Relaxed surfaces of SiB31GeAs31 (R3m)

Miller indices refer to the conventional cell with roughly a = 13.6 Å, c = 16.6 Å. A slab's termination, or an adsorbate's site, needn't be the most stable one. Unless it was free, the lattice is the bulk crystal's, which may come from another functional.

A (10-11) slab (62 As, 62 B, 2 Ge and 2 Si atoms), relaxed in r2SCAN with the first 64 atoms held:
128
Lattice="9.618 0 0 -0.0027 9.618 0 0 0 31.9735" pbc="T T F"
As 3.616 1.209 11.754
As 8.41 1.208 11.762
As 1.196 3.626 11.753
As 6.006 3.61 11.768
As 3.6 6.016 11.768
As 8.407 6.002 11.754
As 1.194 8.422 11.761
As 5.989 8.421 11.753
B 2.433 0.002 12.936
B 7.176 0.012 12.942
B 9.606 2.442 12.942
B 9.614 7.185 12.936
B 4.803 2.407 12.967
B 2.399 4.815 12.97
B 7.21 4.814 12.967
B 4.801 7.218 12.97
As 1.305 1.305 14.064
As 8.31 8.313 14.064
As 6.002 1.219 14.176
As 3.616 3.627 14.173
As 8.398 3.616 14.176
As 1.194 6.009 14.174
As 5.989 6.001 14.173
As 3.606 8.423 14.174
B 4.807 0.007 15.376
Si 9.581 0.037 15.406
B 2.426 2.443 15.381
B 7.171 2.446 15.368
B 4.797 4.819 15.38
B 9.61 4.811 15.376
B 2.431 7.185 15.372
B 7.173 7.191 15.381
As 3.607 1.209 16.578
As 1.192 3.617 16.588
As 5.988 3.629 16.568
As 3.613 6.003 16.579
As 8.407 6.011 16.578
As 5.999 8.425 16.588
Ge 8.27 1.348 16.716
As 1.302 8.314 16.675
B 2.426 0.013 17.812
B 7.171 0 17.815
B -0.001 2.447 17.815
B 4.803 2.413 17.781
B 2.4 4.815 17.776
B 7.203 4.814 17.781
B 4.801 7.217 17.776
B 9.603 7.192 17.812
As 1.192 1.22 18.985
As 5.988 1.2 18.997
As 3.599 3.612 18.98
As 8.417 3.629 18.997
As 1.193 6.003 18.996
As 6.004 6.018 18.98
As 3.613 8.423 18.996
As 8.395 8.426 18.985
B 4.797 0.013 20.188
B 9.61 0.008 20.179
B 2.4 2.409 20.184
B 7.203 2.414 20.182
B 4.801 4.815 20.183
B 9.604 4.821 20.188
B 2.396 7.22 20.184
B 7.207 7.218 20.184
As 6.251 3.367 6.947
As 0.954 3.904 6.936
As 5.711 8.662 6.936
As 3.927 0.896 7.037
As 8.721 5.691 7.037
As 3.342 6.275 6.97
As 1.549 8.067 7.139
Ge 7.981 1.637 7.364
B 4.866 2.361 8.176
B 0.025 2.515 8.166
B 7.256 4.751 8.176
B 2.348 4.874 8.171
B 0.028 7.15 8.185
B 4.742 7.269 8.171
B 2.465 9.587 8.185
B 7.101 9.593 8.166
As 1.209 1.215 9.29
As 3.601 3.613 9.277
As 6.003 6.016 9.277
As 8.401 8.408 9.29
As 6.001 1.212 9.467
As 8.405 3.617 9.467
As 1.218 5.995 9.464
As 3.621 8.398 9.464
B 9.61 0.008 10.514
B 2.408 2.413 10.523
B 4.805 4.811 10.52
B 7.203 7.209 10.523
B 4.801 0.005 10.612
B 7.204 2.413 10.631
B 9.611 4.817 10.612
B 2.391 7.224 10.621
As 8.408 1.21 21.299
As 1.183 3.607 21.316
As 3.599 6.017 21.325
As 6.008 8.434 21.316
As 6.005 3.612 21.439
As 1.191 8.425 21.449
As 3.597 1.208 21.45
As 8.408 6.02 21.45
B 7.237 0.008 22.452
B 9.61 2.381 22.452
B 2.385 4.804 22.489
B 4.812 7.232 22.489
B 2.394 0.017 22.697
B 4.81 2.41 22.685
B 7.207 4.807 22.685
B 9.599 7.224 22.697
As 6.058 1.148 23.807
As 1.145 1.289 23.796
As 8.469 3.559 23.807
As 8.326 8.473 23.796
As 3.59 3.657 23.857
As 1.229 5.994 23.862
As 5.96 6.027 23.857
As 3.621 8.388 23.862
B 1.807 3.048 24.507
B 0.639 4.197 24.528
B 6.567 7.81 24.507
B 5.418 8.978 24.528
B 7.815 1.803 24.577
B 4.18 5.436 24.558
B 3.023 6.593 24.558
Si 9.132 0.486 25.418

A (01-12) slab (62 As, 62 B, 2 Ge and 2 Si atoms), relaxed in r2SCAN with the first 64 atoms held:
128
Lattice="9.618 0 0 0 13.6 0 0 0 26.0071" pbc="T T F"
As 3.603 0 10.504
As 8.41 0 10.484
B 2.401 1.699 10.504
B 7.213 1.698 10.502
As 3.618 3.39 10.515
As 8.401 3.4 10.509
B 2.428 5.082 10.532
B 7.174 5.07 10.525
As 3.609 6.8 10.505
B 2.428 8.518 10.532
B 7.174 8.53 10.525
As 3.618 10.21 10.515
As 8.401 10.2 10.509
B 2.401 11.901 10.504
B 7.213 11.902 10.502
Ge 8.273 6.8 10.701
B 4.804 0 12.204
B 9.616 0 12.157
As 1.196 1.706 12.2
As 5.992 1.712 12.194
B 4.8 3.401 12.212
B 9.612 3.404 12.202
As 1.194 5.105 12.215
As 5.991 5.083 12.209
B 4.806 6.8 12.208
As 1.194 8.495 12.215
As 5.991 8.517 12.209
B 4.8 10.199 12.212
B 9.612 10.196 12.202
As 1.196 11.894 12.2
As 5.992 11.888 12.194
B 0.002 6.8 12.255
As 8.313 0 13.752
As 3.609 0 13.907
B 2.433 1.722 13.879
B 7.176 1.724 13.89
As 3.616 3.412 13.896
As 8.41 3.405 13.901
B 2.402 5.098 13.903
B 7.206 5.103 13.906
As 3.602 6.8 13.903
As 8.42 6.8 13.927
B 2.402 8.502 13.903
B 7.206 8.497 13.906
As 3.616 10.188 13.896
As 8.41 10.195 13.901
B 2.433 11.878 13.879
B 7.176 11.876 13.89
B 4.807 0 15.607
Si 9.581 0 15.649
As 6.002 1.706 15.616
As 1.305 1.846 15.598
B 4.803 3.4 15.601
B 9.606 3.443 15.609
As 1.196 5.121 15.605
As 6.006 5.099 15.605
B 4.804 6.8 15.604
B 9.607 6.8 15.612
As 1.196 8.479 15.605
As 6.006 8.501 15.605
B 4.803 10.2 15.601
B 9.606 10.157 15.609
As 1.305 11.754 15.598
As 6.002 11.894 15.616
As 8.262 6.8 6.653
As 3.734 3.361 6.93
As 3.734 10.239 6.93
As 3.684 0 6.965
As 8.485 0 6.957
As 8.482 3.402 6.973
As 3.718 6.8 6.953
As 8.482 10.198 6.973
B 2.688 1.697 7.49
B 7.488 1.698 7.501
B 2.757 5.062 7.455
B 7.427 5.093 7.451
B 2.757 8.538 7.455
B 7.427 8.507 7.451
B 2.688 11.903 7.49
B 7.488 11.902 7.501
Si 9.476 6.8 8.702
B 4.803 0 8.807
B 9.611 0 8.788
As 1.172 1.68 8.801
As 5.978 1.697 8.809
B 4.805 3.395 8.804
B 9.611 3.357 8.808
As 1.27 4.969 8.779
As 5.972 5.094 8.827
B 4.807 6.8 8.812
As 5.972 8.506 8.827
As 1.27 8.631 8.779
B 4.805 10.205 8.804
B 9.611 10.243 8.808
As 1.172 11.92 8.801
As 5.978 11.903 8.809
As 3.582 0 17.296
B 2.445 1.73 17.331
As 3.604 3.421 17.304
As 8.362 3.402 17.321
B 2.405 5.104 17.303
B 7.21 5.11 17.305
As 3.581 6.8 17.302
As 8.378 6.8 17.306
B 2.405 8.496 17.303
B 7.21 8.49 17.305
As 3.604 10.179 17.304
As 8.362 10.198 17.321
B 2.445 11.87 17.331
B 7.146 1.738 17.352
B 7.146 11.862 17.352
Ge 8.215 0 17.573
B 0.28 0 18.646
B 0.284 3.4 18.602
B 5.079 3.413 18.647
B 0.279 6.8 18.6
B 5.1 6.8 18.611
B 0.284 10.2 18.602
B 5.079 10.187 18.647
B 5.057 0 18.652
As 1.3 1.708 19.116
As 1.278 5.102 19.127
As 1.278 8.498 19.127
As 1.3 11.892 19.116
As 6.023 1.722 19.218
As 6.103 5.109 19.151
As 6.103 8.491 19.151
As 6.023 11.878 19.218

A (11-20) slab (62 As, 62 B, 2 Ge and 2 Si atoms), relaxed in r2SCAN with the first 64 atoms held:
128
Lattice="9.618 0 0 0.0053 13.6038 0 0 0 25.9881" pbc="T T F"
B 0.006 0.007 10.393
B 4.809 -0.001 10.393
As 1.206 1.681 10.393
As 6.012 1.701 10.393
B 4.811 3.401 10.393
B 9.617 3.354 10.393
As 1.302 4.949 10.393
As 6.006 5.104 10.393
Si 0.034 6.846 10.393
B 4.808 6.804 10.393
As 6.009 8.504 10.393
Ge 1.345 8.7 10.393
B 4.812 10.207 10.393
B 9.616 10.254 10.393
As 1.198 11.926 10.393
As 6.016 11.902 10.393
As 3.606 0 12.093
As 8.417 0 12.071
B 2.403 1.699 12.091
B 7.214 1.701 12.092
As 3.623 3.391 12.104
As 8.419 3.397 12.099
B 2.439 5.087 12.117
B 7.182 5.076 12.114
As 3.614 6.813 12.098
B 2.444 8.524 12.123
B 7.189 8.531 12.111
As 3.627 10.208 12.11
As 8.424 10.214 12.087
B 2.412 11.905 12.09
B 7.216 11.902 12.095
As 8.311 6.795 12.238
B 0.007 0.004 13.75
As 1.215 1.706 13.792
As 5.997 1.712 13.783
B 0.003 3.399 13.796
B 4.815 3.409 13.793
As 1.206 5.098 13.798
As 5.999 5.094 13.804
B 0.01 6.806 13.835
B 4.812 6.798 13.793
As 1.217 8.508 13.793
As 6 8.514 13.802
B 0.006 10.201 13.789
B 4.818 10.211 13.792
As 1.208 11.9 13.787
As 6.002 11.895 13.781
B 4.815 13.6 13.793
As 8.313 13.597 15.347
As 3.611 0.011 15.487
B 2.441 1.722 15.463
B 7.187 1.729 15.474
As 3.624 3.406 15.475
As 8.421 3.412 15.498
B 2.409 5.103 15.495
B 7.213 5.1 15.491
As 3.609 6.802 15.492
As 8.42 6.802 15.514
B 2.405 8.501 15.495
B 7.217 8.503 15.494
As 3.626 10.193 15.481
As 8.422 10.199 15.486
B 2.442 11.889 15.468
B 7.185 11.878 15.471
As 6.105 1.691 6.844
As 6.057 5.08 6.8
As 6.061 8.52 6.815
As 6.117 11.927 6.827
As 1.282 1.697 6.864
As 1.283 5.096 6.875
As 1.276 8.511 6.853
As 1.283 11.902 6.866
B 5.098 0.001 7.381
B 0.284 3.396 7.391
B 5.093 3.38 7.359
B 0.282 6.81 7.354
B 5.082 6.796 7.362
B 0.279 10.203 7.389
B 5.109 10.241 7.357
B 0.287 13.601 7.394
As 8.269 6.795 8.507
B 7.162 5.071 8.649
As 8.385 0 8.697
B 2.409 1.696 8.692
B 7.21 1.695 8.692
As 3.603 3.382 8.683
As 8.38 3.395 8.685
B 2.449 5.081 8.667
As 3.586 6.814 8.687
B 2.454 8.534 8.663
B 7.173 8.534 8.658
As 3.612 10.222 8.67
As 8.384 10.216 8.694
B 2.412 11.908 8.696
B 7.209 11.91 8.685
As 3.589 13.602 8.693
B 4.808 -0.001 17.185
As 5.979 1.703 17.176
Ge 1.293 1.882 17.23
B 4.818 3.412 17.182
B 9.613 3.459 17.198
As 1.173 5.125 17.202
As 5.993 5.104 17.18
B 0.007 6.81 17.211
B 4.813 6.801 17.189
As 1.181 8.482 17.197
As 5.99 8.499 17.187
B 0.007 10.153 17.193
B 4.823 10.2 17.182
As 1.27 11.767 17.215
As 5.986 11.907 17.166
Si 9.535 0.036 17.354
B 2.707 5.099 18.501
B 7.489 5.095 18.507
B 2.704 8.497 18.498
B 7.504 8.497 18.496
B 2.771 11.878 18.537
B 7.435 11.896 18.547
B 2.773 1.727 18.56
B 7.431 1.719 18.558
As 8.481 3.406 19.046
As 3.697 6.802 19.027
As 8.495 6.799 19.04
As 3.746 10.17 19.046
As 8.498 10.205 19.023
As 3.773 3.438 19.053
As 3.756 13.597 19.053
As 8.244 13.593 19.342

A (12-32) slab (93 As, 93 B, 3 Ge and 3 Si atoms), relaxed in r2SCAN with the first 64 atoms held:
192
Lattice="13.6038 0 0 0.0038 16.6573 0 0 0 24.7629" pbc="T T F"
As 1.705 3.468 10.911
As 5.103 3.471 10.917
As 8.505 3.471 10.916
As 11.908 3.467 10.911
B 1.732 5.552 10.883
B 5.103 5.553 10.913
B 8.506 5.552 10.917
B 11.881 5.552 10.876
As 1.685 11.801 10.918
As 11.93 11.795 10.909
B 1.704 13.879 10.915
B 5.092 13.921 10.929
B 8.528 13.927 10.929
B 11.909 13.881 10.92
As 4.953 11.856 10.996
Ge 8.704 11.88 11.03
As 13.6 6.304 11.726
B 3.411 0.004 11.901
B 6.8 0.001 11.898
B 10.212 0.003 11.902
B 13.602 0.001 11.898
As 3.415 6.245 11.904
As 6.805 6.231 11.911
As 10.202 6.253 11.896
B 3.403 8.327 11.901
B 6.81 8.299 11.928
B 10.205 8.333 11.897
B 0.008 8.368 11.879
As 0.005 14.576 11.897
As 3.396 14.594 11.904
As 6.818 14.583 11.898
As 10.213 14.599 11.901
As 1.714 0.678 12.873
As 5.096 0.697 12.861
As 8.516 0.694 12.862
As 11.898 0.677 12.875
B 1.732 2.746 12.868
B 11.881 2.74 12.865
B 5.103 2.774 12.879
B 8.506 2.778 12.879
As 1.71 9.03 12.889
As 5.102 9.02 12.883
As 8.512 9.03 12.889
As 11.904 9.029 12.878
B 1.704 11.106 12.876
B 5.092 11.105 12.92
B 8.528 11.102 12.926
B 11.909 11.11 12.88
As 6.805 3.489 13.85
As 13.6 3.29 13.857
As 3.415 3.478 13.861
As 10.202 3.467 13.866
B 3.456 5.55 13.856
Si 0.048 5.572 13.887
B 6.813 5.557 13.866
B 10.159 5.552 13.859
As 0.005 11.799 13.861
As 3.396 11.799 13.88
As 6.818 11.798 13.868
As 10.213 11.795 13.884
B 0.005 13.882 13.861
B 3.406 13.883 13.862
B 6.81 13.88 13.858
B 10.212 13.882 13.86
As 6.873 12.424 6.593
Ge 2.091 0.611 6.83
As 4.752 0.659 6.902
As 8.917 0.686 6.924
As 11.522 0.69 6.925
As 1.354 9.064 6.937
As 12.348 9.061 6.924
As 5.57 9.206 7.013
As 8.095 9.209 7.073
B 8.367 11.17 7.299
B 1.76 2.514 7.351
B 5.054 2.533 7.393
B 8.582 2.571 7.399
B 11.853 2.578 7.4
B 1.749 10.943 7.437
B 12.006 10.951 7.4
B 5.61 11.152 7.744
As 0.026 3.415 7.921
As 6.813 3.417 7.932
As 3.394 3.529 7.926
As 10.215 3.587 7.934
As 10.225 11.802 7.946
As 0.064 11.943 7.939
As 3.555 11.78 7.993
B 6.885 13.773 8.078
B 0.008 5.418 8.192
B 6.821 5.415 8.218
B 10.211 5.541 8.177
B 10.263 13.779 8.248
B 0.045 13.886 8.236
B 3.421 5.483 8.256
B 3.427 13.75 8.304
B 5.1 0.031 8.908
B 8.557 0.031 8.93
B 1.748 0.063 8.91
B 11.881 0.058 8.936
As 1.7 6.286 8.856
As 5.133 6.279 8.879
As 8.509 6.29 8.878
As 11.925 6.288 8.851
B 5.187 8.344 8.9
B 1.685 8.375 8.928
B 11.966 8.369 8.914
As 5.156 14.578 8.906
As 8.553 14.59 8.926
As 11.935 14.644 8.906
As 1.742 14.655 8.918
B 8.478 8.365 8.952
Si 6.69 11.188 9.558
As 0.02 0.686 9.896
As 6.815 0.672 9.893
As 0.017 9.047 9.95
As 3.432 9.007 9.892
As 10.227 9.018 9.885
As 3.416 0.681 9.95
As 10.217 0.69 9.971
B 0.003 2.747 9.969
B 3.419 2.749 9.976
B 6.809 2.74 9.981
B 10.203 2.754 9.984
As 6.803 8.9 10.017
B 0.017 11.105 9.98
B 3.346 11.087 9.996
B 10.268 11.076 9.967
B 8.509 0.008 14.749
As 8.485 6.211 14.845
As 5.146 6.257 14.828
B 8.508 8.322 14.801
B 1.726 8.427 14.827
As 1.705 14.54 14.834
As 8.5 14.588 14.821
B 1.7 16.638 14.779
B 5.09 16.646 14.844
Ge 1.948 6.371 14.943
B 5.109 8.346 14.874
B 11.868 8.382 14.891
As 5.11 14.577 14.855
As 11.915 14.566 14.857
B 11.911 16.634 14.864
As 11.742 6.313 14.952
As 6.805 0.73 15.726
As 0.005 0.676 15.821
As 3.384 0.717 15.794
As 10.195 0.693 15.79
B 3.421 2.801 15.827
B 6.789 2.812 15.838
As 3.414 9.133 15.807
As 6.829 9.078 15.816
As 13.6 9.09 15.802
B 0.023 11.157 15.849
B 13.548 2.747 15.872
B 10.201 2.794 15.867
As 10.157 9.099 15.85
B 3.375 11.177 15.872
B 6.845 11.181 15.867
B 10.174 11.196 15.888
As 5.096 11.851 16.744
As 1.679 3.35 16.779
B 5.128 5.536 16.774
As 11.922 11.85 16.77
B 1.706 13.789 16.822
B 8.502 14.001 16.835
As 5.098 3.437 16.899
As 8.488 3.373 16.864
As 11.881 3.434 16.93
B 8.482 5.416 16.86
B 11.854 5.55 16.881
As 1.688 11.738 16.932
B 5.085 13.926 16.854
B 11.949 13.922 16.857
As 8.502 11.817 16.969
B 1.627 5.232 17.236
B 0.809 7.926 17.235
B 2.517 7.972 17.194
B 7.627 7.948 17.302
B 9.342 7.95 17.322
B 0.852 16.255 17.321
B 2.571 16.28 17.302
B 9.622 16.211 17.371
As 3.343 6.229 17.596
Si 7.64 16.194 17.585
As 6.819 6.22 17.828
As 10.119 6.214 17.869
As 13.586 6.239 17.852
As 0.068 14.537 17.884
As 3.355 14.556 17.852
As 10.274 14.469 17.976
As 6.748 14.184 18.123
